Relaxed surfaces of NaNbO3 (P2/c)

Miller indices refer to the conventional cell with roughly a = 7.9 Å, b = 5.0 Å, c = 14.8 Å, beta = 111.5°. A slab's termination, or an adsorbate's site, needn't be the most stable one. Unless it was free, the lattice is the bulk crystal's, which may come from another functional.

A (112) slab (32 Na, 32 Nb and 96 O atoms), relaxed in r2SCAN with the first 74 atoms held:
160
Lattice="9.329 0 0 0.8463 17.9062 0 0 0 29.0804" pbc="T T F"
Na 7.583 10.65 11.724
O 4.046 11.786 11.848
O 1.733 17.371 11.822
Na 7.037 1.575 11.872
O 6.59 5.547 11.862
O 6.757 12.981 12.142
O 0.333 4.898 12.22
Nb 1.812 12.545 12.199
O 3.151 3.906 12.342
Nb 4.772 5.16 12.401
Nb 1.146 3.35 12.492
O 0.77 7.88 12.473
Na 7.812 7.397 12.638
O 9.715 13.483 12.666
Nb 4.931 13.851 12.719
O 9.118 2.063 12.831
O 3.241 9.272 12.931
O 3.03 14.03 12.884
O 5.636 3.333 12.983
Nb 1.34 9.452 13.096
O 5.885 9.82 13.148
Na 7.788 15.906 13.176
Nb 4.279 2.046 13.323
O 5.501 15.422 13.342
Nb 0.653 0.236 13.414
O 2.274 1.491 13.472
O 5.092 0.498 13.595
Nb 4.46 10.757 13.615
O 8.843 10.321 13.672
Na 7.717 3.821 13.942
O 4.538 5.932 13.992
O 2.225 11.517 13.967
O 9.011 17.756 13.953
Na 8.018 12.652 14.09
O 5.091 12.588 14.176
Na 1.796 6.052 14.266
O 1.276 3.753 14.486
O 2.283 16.851 14.594
Na 1.763 14.552 14.815
O 7.797 8.016 14.905
Na 4.87 7.952 14.99
O 3.877 2.849 15.128
O 1.333 9.088 15.114
O 8.35 14.673 15.088
Na 5.171 16.783 15.138
O 4.045 10.283 15.408
O 6.95 2.2 15.486
Nb 8.428 9.847 15.465
O 0.439 1.207 15.608
Nb 2.059 2.462 15.667
O 7.387 5.182 15.739
Nb 7.762 0.652 15.758
Na 5.099 4.699 15.904
O 7.002 10.785 15.932
Nb 2.219 11.153 15.985
O 9.647 11.332 16.15
O 7.252 17.271 16.097
O 2.923 0.635 16.249
O 0.529 6.574 16.197
Nb 7.957 6.754 16.362
O 3.173 7.121 16.414
Na 5.076 13.208 16.442
O 2.789 12.724 16.608
Nb 2.413 17.254 16.589
Nb 8.116 15.444 16.68
O 9.737 16.699 16.738
O 6.13 7.623 16.939
Nb 1.747 8.059 16.881
O 3.225 15.706 16.861
Na 5.005 1.123 17.208
O 8.842 8.819 17.233
O 6.298 15.058 17.219
O 1.825 3.234 17.258
Na 5.305 9.954 17.356
Na 4.272 9.162 7.603
O 6.407 8.962 7.846
Na 7.573 11.011 8.263
O 4.079 13.418 8.275
O 9.323 15.944 8.391
O 3.472 2.04 8.616
O 6.056 16.601 8.622
O 5.599 6.147 8.71
Na 0.992 13.921 8.723
O 6.806 14.245 8.712
O 3.074 7.677 8.763
O 8.971 9.171 8.831
Nb 4.859 15.058 8.932
Nb 7.509 8.148 9.047
O 2.628 4.78 9.18
O 3.474 10.595 9.154
O 3.46 16.148 9.186
O 8.112 6.22 9.31
Nb 3.825 6.188 9.398
Nb 7.891 16.367 9.366
Na 3.924 0.125 9.648
Na 0.463 4.697 9.661
Na 1.622 9.349 9.712
O 7.695 3.519 9.823
O 5.955 11.89 9.791
Nb 4.072 12.133 9.808
O 8.728 12.431 9.819
Na 0.223 0.749 9.973
Nb 6.793 5.016 9.99
O 7.382 0.067 10.128
Nb 3.339 2.976 10.076
O 4.926 4.255 10.294
Nb 7.319 13.391 10.344
O 2.323 13.093 10.409
O 1.474 2.707 10.621
O 6.904 8.554 10.723
O 4.927 14.322 10.697
O 7.949 15.198 10.902
Na 2.424 15.451 11.104
Na 4.738 8.838 11.22
O 4.122 1.709 11.29
O 3.991 6.585 11.267
O 1.222 10.728 11.634
O 2.337 9.877 17.446
O 7.92 0.989 17.79
O 8.897 14.02 17.813
Na 8.15 11.766 17.861
Na 1.135 5.153 17.976
O 4.938 5.406 18.178
O 7.96 6.283 18.383
O 5.984 12.05 18.358
O 2.084 17.897 18.46
Nb 5.569 7.213 18.736
O 1.236 7.511 18.672
O 7.962 16.349 18.786
O 4.66 2.631 18.952
Nb 9.549 17.628 19.004
Na 2.489 1.949 19.108
Nb 6.095 15.589 19.091
O 4.16 8.174 19.262
Nb 8.816 8.471 19.272
O 6.933 8.715 19.289
O 5.193 17.085 19.257
Na 8.117 2.573 19.432
Na 1.937 11.255 19.368
Na 3.095 15.908 19.419
Nb 4.996 4.237 19.714
Nb 9.063 14.416 19.682
O 4.776 14.385 19.77
O 9.428 4.456 19.894
O 9.414 10.009 19.926
O 0.93 15.824 19.901
Nb 5.378 12.456 20.033
Nb 8.028 5.547 20.149
O 3.916 11.433 20.249
O 9.814 12.927 20.318
O 6.082 6.36 20.369
Na 2.567 6.683 20.357
O 7.289 14.458 20.37
O 8.57 0.658 20.464
O 6.831 4.003 20.458
O 3.565 4.66 20.689
O 8.809 7.187 20.805
Na 5.315 9.594 20.817
O 6.481 11.642 21.235
Na 8.616 11.442 21.477

A (011) slab (24 Na, 24 Nb and 72 O atoms), relaxed in r2SCAN with the first 42 atoms held:
120
Lattice="7.8566 0 0 2.4199 14.6928 0 0 0 28.783" pbc="T T F"
O 5.465 13.393 11.92
O 4.812 1.3 12.136
Nb 6.14 0.147 12.321
O 2.863 6.619 12.453
O 6.016 10.51 12.648
Na 1.541 8.74 12.657
Na 2.569 3.384 12.821
Na 6.497 3.387 12.812
Nb 5.817 8.743 12.798
O 9.399 11.011 12.831
O 5.418 6.377 13.021
O 2.7 13.728 13.008
O 1.852 1.187 13.241
O 8.183 5.42 13.638
O 8.001 13.548 13.599
O 6.941 1.287 13.811
O 4.223 8.617 13.855
Na 6.017 12.36 13.976
Nb 9.598 12.267 14.082
O 6.99 8.174 14.227
Nb 3.422 6.786 14.261
Nb 6.854 6.184 14.522
O 3.286 4.797 14.556
Nb 0.678 0.703 14.701
Na 4.259 0.611 14.807
O 6.054 4.353 14.928
O 3.336 11.684 14.972
O 2.093 7.55 15.145
O 4.695 14.115 15.184
O 8.424 11.784 15.542
O 4.858 6.594 15.762
O 9.996 13.935 15.775
O 0.878 1.959 15.952
Nb 4.46 4.228 15.985
Na 3.779 9.583 15.97
Na 7.707 9.586 15.962
O 4.26 2.461 16.135
Na 0.879 4.23 16.126
O 7.414 6.351 16.33
Nb 4.136 12.824 16.462
O 5.465 11.67 16.647
O 7.232 14.271 16.863
O 6.411 3.226 6.618
O 6.329 11.231 6.977
Na 7.103 13.35 7.26
Nb 6.381 1.915 7.811
O 2.639 8.539 7.83
O 4.914 0.86 7.87
Na 2.094 5.751 8.105
O 9.163 12.69 8.214
O 7.862 0.735 8.338
Na 6.939 4.895 8.315
O 5.557 8.202 8.305
Nb 5.822 10.115 8.272
Na 9.24 10.431 8.266
O 1.205 3.636 8.755
O 8.206 6.904 9.001
O 4.27 10.499 9.184
Nb 3.401 8.517 9.433
Nb 9.728 13.866 9.44
O 6.488 2.815 9.482
O 7.228 9.879 9.482
O 3.335 6.547 9.787
Nb 6.9 7.754 9.866
Na 4.232 2.178 10.133
Nb 0.629 2.522 10.058
O 6.068 5.995 10.223
O 3.384 13.23 10.279
O 2.164 1.28 10.451
O 2.213 9.317 10.5
O 8.341 13.593 10.73
O 4.978 8.28 11.03
O 7.59 0.791 11.059
Nb 4.428 5.954 11.265
Na 7.597 11.471 11.297
O 4.154 4.2 11.379
Na 8.761 5.839 11.448
Na 3.693 11.178 11.365
O 0.637 3.564 11.508
O 7.484 8.04 11.623
Nb 4.153 14.565 11.722
Nb 8.543 13.099 17.061
O 2.792 4.93 17.16
Na 1.516 7.132 17.335
O 1.783 9.406 17.275
Na 6.584 1.793 17.418
O 6.122 8.77 17.404
Na 2.679 1.499 17.486
Nb 5.848 7.017 17.518
O 2.686 12.18 17.724
O 5.299 4.69 17.753
O 4.355 14.07 18.053
O 8.063 3.654 18.283
O 8.112 11.69 18.332
O 9.312 14.434 18.503
O 4.208 6.976 18.56
Na 6.044 10.793 18.65
Nb 1.791 10.448 18.725
Nb 3.377 5.216 18.917
O 6.942 6.424 18.996
O 3.048 3.092 19.301
Nb 6.875 4.453 19.35
O 3.789 10.156 19.301
Nb 2.969 13.797 19.343
O 6.007 2.472 19.599
O 2.071 6.066 19.782
O 9.072 9.334 20.028
O 2.415 12.236 20.445
Na 1.036 2.539 20.517
Nb 4.454 2.856 20.511
O 4.719 4.768 20.478
Na 3.338 8.076 20.468
O 1.114 0.281 20.569
Na 8.182 7.22 20.678
O 5.362 12.111 20.913
O 7.637 4.432 20.953
Nb 3.896 11.055 20.972
Na 5.593 14.313 21.523
O 3.948 1.739 21.806
O 3.865 9.744 22.165

A (11-1) slab (24 Na, 24 Nb and 72 O atoms), relaxed in r2SCAN with the first 48 atoms held:
120
Lattice="9.329 0 0 2.038 13.8663 0 0 0 28.656" pbc="T T F"
O 2.372 5.573 11.983
Na 8.774 5.589 12.089
Nb 8.676 1.783 12.23
Nb 9.308 12.482 12.209
O 4.417 12.795 12.152
O 4.237 1.47 12.287
Na 9.209 8.676 12.349
O 6.282 8.692 12.455
O 8.442 3.454 12.811
Na 5.7 3.732 12.919
O 7.49 12.59 12.863
O 7.055 0.854 13.075
O 3.417 7.786 13.064
Nb 5.651 7 13.352
Nb 5.05 0.566 13.573
Na 6.268 10.732 13.621
O 7.077 6.007 13.684
O 10.034 6.732 13.7
O 0.211 0.902 13.933
O 4.433 5.466 13.917
Nb 2.532 5.709 13.907
O 10.091 12.403 13.956
O 3.98 10.507 14.08
Na 2.292 1.925 14.267
Na 3.65 12.739 14.389
O 1.962 4.157 14.576
O 5.18 2.261 14.7
Nb 3.41 8.954 14.749
O 1.509 9.198 14.739
O 5.731 13.762 14.723
Na 9.003 3.932 15.035
O 5.237 7.931 14.956
O 8.194 8.657 14.972
Nb 8.183 0.231 15.083
Nb 9.62 7.663 15.304
O 2.525 6.878 15.592
O 8.216 13.81 15.581
Na 9.571 10.932 15.737
O 7.781 2.074 15.793
O 6.829 11.21 15.845
O 8.989 5.972 16.201
Na 6.062 5.987 16.307
Nb 5.964 2.182 16.448
Nb 6.595 12.881 16.426
O 11.034 13.194 16.369
O 1.525 1.869 16.504
Na 6.497 9.075 16.567
O 3.57 9.09 16.673
O 3.2 11.911 6.669
O 9.068 6.626 7.901
O 6.163 5.269 8.145
Na 1.833 7.129 8.138
O 6.681 1.148 8.229
Nb 2.559 12.426 8.195
O 10.027 12.21 8.501
Na 7.367 3.332 8.714
O 0.299 0.391 8.803
Nb 7.679 6.687 9.019
O 5.932 7.642 8.958
Nb 7.651 0.223 9.375
O 3.437 6.227 9.458
Na 8.806 10.495 9.515
Nb 5.192 5.398 9.71
O 3.036 0.406 9.842
O 3.463 11.928 9.763
Na 4.963 1.481 9.918
O 6.561 10.45 10.05
O 7.466 5.287 10.236
O 4.825 3.725 10.253
O 7.992 8.05 10.335
O 7.817 1.886 10.509
Nb 6.06 8.823 10.525
O 8.386 13.27 10.49
O 1.486 7.99 10.608
O 4.109 8.872 10.66
Na 6.294 12.497 10.729
Nb 3.671 13.744 10.805
Nb 3.03 7.287 11.085
Na 2.763 3.245 11.169
O 5.202 6.467 11.412
O 10.854 13.442 11.363
O 1.154 1.699 11.547
Na 3.068 10.718 11.685
O 9.585 10.8 11.658
Na 2.874 3.946 16.971
O 5.686 3.864 16.998
O 4.788 12.964 17.109
O 10.069 8.197 17.244
O 4.417 1.222 17.293
Na 3.179 11.418 17.487
Nb 2.912 7.376 17.571
Nb 2.271 0.919 17.851
Na 8.977 2.167 17.927
O 1.833 5.791 17.996
O 4.456 6.673 18.048
Nb 9.211 5.841 18.131
O 7.454 12.777 18.147
O 6.885 1.394 18.166
O 7.279 6.614 18.321
O 7.805 9.376 18.42
O 10.446 10.939 18.403
O 8.71 4.213 18.606
Na 10.308 13.183 18.738
O 0.868 0.391 18.814
O 2.479 2.736 18.893
Nb 10.079 9.266 18.946
Na 6.466 4.169 19.141
O 2.505 8.437 19.198
Nb 5.582 0.574 19.281
Nb 7.592 7.977 19.637
O 9.339 7.021 19.698
O 3.605 0.406 19.853
Na 7.904 11.332 19.942
O 5.244 2.453 20.155
O 8.59 13.516 20.427
Nb 3.383 2.238 20.461
Na 4.109 7.535 20.519
O 9.108 9.395 20.511
O 6.203 8.038 20.755
O 2.742 2.753 21.987

A (21-1) slab (32 Na, 32 Nb and 96 O atoms), relaxed in r2SCAN with the first 66 atoms held:
160
Lattice="12.7649 0 0 5.4541 13.8559 0 0 0 28.2188" pbc="T T F"
O 7.197 1.212 11.616
O 2.872 0.481 11.713
O 10.045 10.067 11.68
Nb 9.334 8.439 11.843
O 8.285 6.273 11.971
Na 12.347 10.304 12.05
Nb 15.626 12.186 12.049
O 17.406 13.202 11.963
Na 5.957 10.303 12.055
O 13.692 12.23 12.074
Na 9.561 12.22 12.246
Nb 6.688 13.515 12.214
O 11.021 7.344 12.46
O 3.234 6.246 12.674
Nb 7.566 0.076 12.92
Na 4.694 1.37 12.888
O 0.562 1.361 13.06
Nb 11.393 1.404 13.085
Na 1.908 3.287 13.084
Na 8.297 3.287 13.079
O 9.614 0.388 13.171
O 5.969 7.317 13.163
Nb 4.92 5.151 13.291
O 11.382 13.11 13.422
O 4.21 3.523 13.454
O 7.057 12.378 13.519
Na 11.413 5.171 13.649
O 13.782 7.971 13.579
O 8.845 8.233 13.703
O 10.928 2.954 13.837
O 6.718 4.856 13.887
O 15.791 11.781 13.915
Nb 8.006 6.43 14.032
Nb 15.049 6.895 14.186
O 7.264 1.544 14.303
O 3.572 8.469 14.332
O 12.127 10.371 14.382
O 14.21 5.091 14.515
O 9.272 5.353 14.639
Na 11.641 8.153 14.57
O 3.232 0.947 14.7
O 11.672 0.215 14.797
O 6.08 9.802 14.765
Nb 5.369 8.173 14.927
O 13.441 12.936 15.047
O 4.321 6.008 15.056
Na 8.382 10.038 15.134
Na 14.758 10.038 15.14
Nb 11.662 11.921 15.134
O 9.727 11.964 15.159
Na 5.596 11.955 15.331
Nb 15.488 13.249 15.299
O 7.056 7.078 15.545
O 12.034 5.981 15.758
Na 0.729 1.104 15.973
Nb 9.056 13.666 16.005
O 9.363 1.095 16.145
Nb 7.428 1.138 16.17
Na 4.332 3.021 16.164
Na 10.708 3.021 16.169
O 14.769 7.051 16.248
O 5.649 0.123 16.256
Nb 13.72 4.886 16.376
O 13.01 3.257 16.539
O 7.418 12.844 16.506
O 15.858 12.112 16.603
Na 9.488 10.711 7.101
O 9.301 8.398 7.366
O 12.064 8.316 7.603
O 10.466 12.58 7.583
O 7.334 10.943 8.143
Nb 10.495 7.381 8.216
O 9.673 5.62 8.357
O 2.498 0.042 8.483
O 11.101 1.538 8.596
O 7.254 0.226 8.652
Na 7.512 8.735 8.71
O 14.323 9.958 8.752
O 4.975 12.584 8.794
O 15.019 7.211 8.886
Nb 13.601 8.296 8.882
Nb 6.831 12.421 9.008
Nb 10.979 13.615 8.956
Na 16.562 10.055 9.144
Na 13.719 12.121 9.139
O 12.224 6.364 9.182
O 4.527 1.5 9.587
O 7.251 6.511 9.59
Na 8.693 1.536 9.695
Na 11.881 3.603 9.715
Nb 11.543 0.37 9.828
Nb 2.676 1.376 9.936
O 2.184 3.081 10.039
O 9.95 7.706 10.02
Nb 8.903 5.395 10.145
O 0.756 0.609 10.234
Na 6.018 3.192 10.28
O 8.202 3.758 10.255
Na 2.488 5.401 10.323
O 15.411 13.278 10.278
O 4.965 8.18 10.435
O 10.964 12.581 10.431
O 13.083 8.314 10.75
O 7.034 11.999 10.844
O 10.596 5.132 10.958
Nb 12.101 6.56 11.075
Nb 6.264 7.131 11.08
O 11.187 1.803 11.231
O 7.518 8.727 11.214
O 5.431 5.317 11.417
O 16.165 10.622 11.361
Na 15.577 8.396 11.543
O 13.277 5.39 11.729
O 9.778 7.934 16.489
Na 7.477 4.928 16.675
O 4.859 8.008 16.801
O 6.89 2.703 16.858
O 2.772 4.597 17.004
O 11.868 11.522 16.988
Nb 4.026 6.193 17.139
Nb 10.954 6.764 17.144
O 12.459 8.192 17.261
O 3.256 1.326 17.375
O 9.971 5.01 17.469
O 12.091 0.744 17.788
O 5.324 5.145 17.784
O 7.643 0.047 17.941
Na 7.802 7.924 17.895
Na 4.271 10.132 17.939
O 14.853 9.567 17.963
O 9.534 12.716 17.985
Nb 14.151 7.93 18.074
O 13.104 5.619 18.199
O 8.105 10.243 18.18
Nb 7.614 11.948 18.283
Nb 11.512 12.954 18.391
Na 11.174 9.722 18.503
Na 14.361 11.789 18.524
O 3.039 6.814 18.629
O 5.763 11.825 18.632
O 10.831 6.96 19.037
Na 9.336 1.204 19.079
Na 6.492 3.27 19.075
Nb 3.458 0.904 19.211
Nb 9.454 5.029 19.336
O 8.035 6.114 19.333
Nb 17.529 13.566 19.263
O 5.315 0.74 19.424
O 8.732 3.366 19.467
Na 2.777 4.59 19.509
O 11.953 11.786 19.622
O 15.801 13.098 19.567
O 7.792 13.283 19.736
O 13.382 7.705 19.862
Nb 12.559 5.943 20.003
O 2.956 2.382 20.076
O 12.589 0.744 20.636
O 10.991 5.008 20.616
O 13.753 4.926 20.853
Na 13.567 2.614 21.118

A (21-2) slab (32 Na, 32 Nb and 96 O atoms), relaxed in r2SCAN with the first 76 atoms held:
160
Lattice="12.7649 0 0 1.4894 13.9359 0 0 0 28.6674" pbc="T T F"
O 3.232 1.737 11.575
O 2.004 8.033 11.733
O 11.672 1.045 11.831
O 9.818 8.763 11.994
O 4.88 9.046 12.057
O 8.162 11.281 12.245
Nb 0.956 5.949 12.337
O 9.476 13.93 12.326
Nb 10.034 0.354 12.502
Na 4.332 4.084 12.542
Na 10.708 4.085 12.548
O 12.372 9.415 12.617
Nb 7.697 12.958 12.635
Na 7.449 6.048 12.681
O 2.115 10.81 12.744
O 5.763 13.006 12.65
Na 0.729 2.172 12.781
Nb 4.041 7.36 12.777
Nb 11.084 7.847 12.824
Na 1.631 13.035 12.82
O 13.01 4.397 12.856
Na 7.677 9.159 12.92
Nb 7.428 2.249 12.965
O 9.363 2.201 12.95
O 2.753 5.792 12.983
Nb 3.602 0.917 13.098
Na 4.417 11.122 13.053
Na 10.793 11.123 13.058
O 5.649 1.278 13.274
Nb 1.405 9.258 13.263
O 6.963 3.927 13.355
O 10.245 6.162 13.544
O 5.307 6.445 13.607
O 1.963 0.227 13.769
O 13.121 7.175 13.868
O 11.893 13.47 14.026
O 3.299 2.655 14.122
O 3.091 8.327 14.108
O 7.861 12.976 14.545
O 12.033 2.16 14.642
O 8.069 7.304 14.559
O 10.805 8.456 14.8
O 7.708 1.468 14.898
O 5.853 9.186 15.061
O 13.68 9.469 15.124
O 4.197 11.704 15.312
O 4.022 0.417 15.393
Nb 9.756 6.373 15.404
Nb 6.069 0.778 15.569
Na 6.743 4.508 15.615
Na 13.133 4.508 15.609
Na 3.484 6.471 15.748
O 8.407 9.838 15.684
O 1.798 13.43 15.717
Nb 3.732 13.382 15.702
Na 9.529 2.596 15.848
Nb 12.842 7.784 15.844
O 10.916 11.234 15.811
O 9.045 4.821 15.923
Nb 7.119 8.271 15.891
Na 10.432 13.459 15.887
O 5.398 2.625 16.017
Nb 3.464 2.673 16.032
Na 3.712 9.583 15.986
O 11.554 6.216 16.05
Na 6.828 11.547 16.125
Na 13.218 11.546 16.12
Nb 12.402 1.341 16.165
O 1.684 1.701 16.341
Nb 10.205 9.682 16.33
O 2.999 4.35 16.422
O 6.28 6.585 16.611
O 1.343 6.868 16.674
O 10.764 0.65 16.836
O 9.156 7.598 16.935
O 7.928 13.894 17.093
O 10.989 2.263 8.103
O 6.397 5.543 8.162
O 3.268 6.332 8.457
O 6.934 1.384 8.559
O 2.464 0.394 8.676
O 5.752 7.891 8.726
Na 1.599 10.306 8.698
O 9.182 6.949 8.974
O 13.617 8.123 8.97
O 12.218 10.987 9.115
O 13.434 13.582 9.1
Na 7.468 3.681 9.218
Nb 4.898 5.657 9.257
O 9.895 12.744 9.284
Na 4.596 1.685 9.383
Nb 7.451 7.039 9.428
Na 11.06 5.818 9.543
Nb 0.959 0.346 9.648
O 3.388 9.074 9.56
Nb 11.782 12.634 9.642
Na 2.097 3.697 9.721
O 4.432 3.962 9.681
Nb 2.297 7.43 9.742
Nb 11.138 2.166 9.825
O 5.768 10.801 9.778
Nb 7.548 0.539 9.972
O 0.435 2.162 9.99
Na 8.098 10.985 9.969
Na 11.807 8.972 10.088
O 9.586 0.877 10.226
Nb 5.263 9.134 10.151
Na 5.163 12.879 10.247
O 10.594 3.798 10.378
O 1.48 5.726 10.498
O 6.846 5.706 10.575
O 7.225 8.52 10.632
O 7.467 13.582 10.621
O 4.267 6.762 10.823
O 2.965 13.26 11.014
O 7.233 2.216 11.058
O 11.986 6.863 11.475
O 11.81 12.479 11.486
O 12.116 3.152 17.181
O 11.939 8.768 17.193
O 3.927 13.414 17.609
O 8.195 2.371 17.653
O 6.894 8.869 17.845
O 3.693 2.049 18.046
O 3.936 7.111 18.035
O 4.315 9.924 18.093
O 9.681 9.905 18.17
O 13.331 11.833 18.289
O 12.85 0.817 18.442
Na 5.998 2.752 18.421
Nb 5.898 6.496 18.517
Na 12.119 6.659 18.579
Nb 2.123 1.156 18.696
Na 3.063 4.645 18.698
O 10.726 13.469 18.677
Nb 12.788 13.464 18.843
O 5.392 4.83 18.89
Nb 8.864 8.201 18.926
Na 9.063 11.934 18.946
Nb 8.712 1.349 19.019
Nb 12.143 2.997 19.026
O 6.729 11.669 18.987
O 7.773 6.557 19.108
Na 12.866 9.812 19.124
Nb 3.71 8.592 19.239
Na 5.075 0.009 19.285
O 1.266 2.887 19.383
Nb 6.262 9.974 19.41
Na 3.693 11.949 19.45
O 10.491 2.049 19.568
O 11.708 4.644 19.552
O 10.308 7.508 19.697
O 1.978 8.681 19.693
O 5.409 7.74 19.942
O 7.207 1.301 19.992
Na 9.561 5.325 19.97
O 2.737 0.311 20.108
O 7.893 9.299 20.21
O 4.764 10.088 20.505
O 12.937 13.367 20.565

A (210) slab (32 Na, 32 Nb and 96 O atoms), relaxed in r2SCAN with the first 70 atoms held:
160
Lattice="12.7649 0 0 -3.3462 14.4545 0 0 0 27.9327" pbc="T T F"
Na 4.694 0.941 11.644
O 7.536 8.486 11.612
O 2.582 13.214 11.713
O 6.268 14.376 11.711
O 0.562 0.895 11.81
Nb 11.393 0.932 11.843
O 8.285 5.927 11.794
Na 2.841 8.127 11.778
O 6.99 11.811 11.912
Nb 9.334 8.07 12.131
O 3.326 10.333 12.067
Na 1.908 2.771 12.245
Na 8.297 2.773 12.239
O 10.045 9.696 12.32
O 3.234 5.75 12.475
O 11.021 6.869 12.501
O 4.21 2.923 12.656
Na -0.418 9.848 12.731
Na 5.957 9.846 12.737
Nb 4.92 4.549 12.845
O 10.928 2.286 12.909
O 7.264 0.808 13.063
Nb 2.861 11.687 13.133
Na 11.413 4.492 13.198
O 5.969 6.692 13.182
O 0.927 11.724 13.166
O 3.232 0.14 13.324
Na 9.561 11.678 13.332
O 4.641 12.698 13.265
O 8.326 13.859 13.262
O 6.718 4.133 13.363
Nb 6.688 12.949 13.577
O 1.018 7.242 13.728
Nb 8.006 5.64 13.842
O 8.845 7.472 13.905
O 1.445 4.229 14.028
Nb 2.284 6.061 14.091
O 9.272 4.459 14.205
Nb 0.256 13.206 14.356
Na 0.729 0.023 14.601
O 3.572 7.568 14.569
O 7.057 11.561 14.609
Na -1.124 7.209 14.735
O -1.383 12.296 14.67
O 2.303 13.458 14.668
Nb 7.428 0.014 14.8
O 4.321 5.009 14.751
O 6.016 14.432 14.767
O 3.026 10.893 14.869
O -0.638 9.416 15.024
Nb 5.369 7.152 15.088
Na 4.332 1.855 15.196
Na 10.708 1.854 15.201
O 6.08 8.778 15.277
O -0.731 4.833 15.432
O 7.056 5.951 15.458
O 0.245 2.005 15.613
Na 1.993 8.928 15.693
Na 8.382 8.93 15.688
Nb 0.956 3.631 15.802
O 6.963 1.368 15.865
O -0.047 14.345 16.02
O 2.004 5.774 16.139
Nb -1.103 10.769 16.089
O 9.727 10.806 16.123
Na 7.449 3.575 16.155
O 0.676 11.78 16.222
O 4.362 12.942 16.219
O 2.753 3.215 16.32
Na 5.596 10.76 16.289
O 10.887 1.93 7.378
O 9.425 8.98 7.682
Na -1.984 10.907 7.846
O -0.692 8.956 7.984
O 9.641 6.054 8.112
O 0.757 0.956 8.342
O 3.984 2.191 8.285
Nb 10.529 7.752 8.362
Nb 11.559 0.796 8.519
O 6.839 13.961 8.575
Na 8.748 1.759 8.744
Nb 2.433 1.761 9.05
Na 7.58 8.969 9.017
O -0.514 6.69 9.066
O 2.264 7.601 9.096
O -1.634 12.669 9.141
Nb 0.834 8.664 9.246
O 7.106 11.101 9.165
Na 5.835 3.314 9.398
O 7.27 6.667 9.522
O 1.493 10.344 9.462
Na -0.413 3.81 9.59
O 8.15 3.821 9.589
Nb 8.89 5.434 9.821
Na 3.791 10.544 9.829
O 1.896 3.271 9.884
O 11.141 1.823 10.078
Nb 6.853 12.547 10.119
Na 2.571 5.484 10.161
O 9.965 7.747 10.181
O 4.903 12.692 10.199
O 7.124 1.044 10.318
O 8.641 13.613 10.344
O 2.842 0.453 10.353
O 10.607 5.059 10.534
Na 0.616 12.187 10.555
Nb -2.114 13.617 10.601
O 4.972 8.105 10.735
O 5.419 5.122 11.044
Nb -0.688 6.488 10.979
Nb 6.273 6.958 11.118
O 0.251 8.285 11.051
O 0.476 5.219 11.402
Nb 4.225 14.12 11.389
O -1.616 12.485 11.854
O 8.559 13.671 16.078
O 9.813 6.482 16.53
Nb 2.719 12.036 16.544
Nb 4.017 4.743 16.814
O 10.039 3.416 16.881
O 4.87 6.579 16.889
Nb 10.978 5.213 16.954
O 5.318 3.596 17.198
Nb 9.057 12.538 17.332
O -0.317 6.642 17.398
Na 6.328 13.969 17.378
O 3.166 10.658 17.615
O 7.448 11.248 17.58
O -1.697 12.542 17.589
O 2.04 13.463 17.734
O 0.324 3.954 17.751
Na 7.718 6.217 17.772
Nb 0.09 13.608 17.813
O -0.851 9.878 17.855
O 8.394 8.43 18.048
Na 6.498 1.157 18.103
Nb 1.4 6.267 18.112
O 2.14 7.88 18.344
Na 10.703 7.891 18.343
O 3.02 5.034 18.411
O 8.796 1.358 18.47
Na 4.455 8.387 18.534
Nb 9.456 3.037 18.687
O 3.184 0.6 18.768
O 8.026 4.1 18.836
O 8.578 13.487 18.792
Na 2.71 2.733 18.916
O 10.804 5.011 18.867
Nb 7.857 9.94 18.883
Na 1.542 9.942 19.188
Nb -1.269 10.906 19.414
O 0.104 12.195 19.358
Nb -0.239 3.949 19.571
O 6.305 9.51 19.648
O 9.532 10.745 19.59
O 0.649 5.647 19.82
O 10.981 2.745 19.948
Na 12.273 0.794 20.087
O 0.865 2.722 20.251
O -0.597 9.772 20.554
